Relaxed surfaces of ZnNi3O4 (Pm-3m)

Miller indices refer to the conventional cell with roughly a = 4.2 Å. A slab's termination, or an adsorbate's site, needn't be the most stable one. Unless it was free, the lattice is the bulk crystal's, which may come from another functional.

A (100) slab (18 Ni, 24 O and 6 Zn atoms), relaxed in r2SCAN with the first 16 atoms held:
48
Lattice="5.9203 0 0 0 5.9278 0 0 0 24.4523" pbc="T T F"
Ni 2.945 0 11.179
Zn 5.905 0 11.179
O 1.465 1.482 11.179
O 4.425 1.482 11.179
Zn 2.945 2.964 11.179
Ni 5.905 2.964 11.179
O 1.465 4.446 11.179
O 4.425 4.446 11.179
O 2.941 0 13.273
O 5.902 0 13.273
Ni 1.461 1.482 13.273
Ni 4.422 1.482 13.273
O 2.941 2.964 13.273
O 5.902 2.964 13.273
Ni 1.461 4.446 13.273
Ni 4.422 4.446 13.273
Ni 2.96 0 7.043
Zn 5.916 0 6.991
O 1.475 1.482 6.999
O 4.435 1.482 6.999
Ni 0 2.964 7.043
Zn 2.956 2.964 6.991
O 1.475 4.446 6.999
O 4.435 4.446 6.999
O 2.946 0 9.088
O 5.909 0 9.088
Ni 1.469 1.482 9.077
Ni 4.429 1.482 9.077
O 2.949 2.964 9.088
O 5.906 2.964 9.088
Ni 1.469 4.446 9.077
Ni 4.429 4.446 9.077
Ni 2.938 0 15.367
Zn 5.898 0 15.395
O 1.459 1.481 15.358
O 4.419 1.483 15.358
Zn 2.938 2.964 15.395
Ni 5.898 2.964 15.367
O 1.459 4.447 15.358
O 4.419 4.445 15.358
O 2.93 0 17.415
Ni 1.449 1.484 17.42
Ni 4.409 1.48 17.42
O 5.89 2.964 17.415
Ni 1.449 4.444 17.42
Ni 4.409 4.448 17.42
O 5.891 0 17.478
O 2.931 2.964 17.478
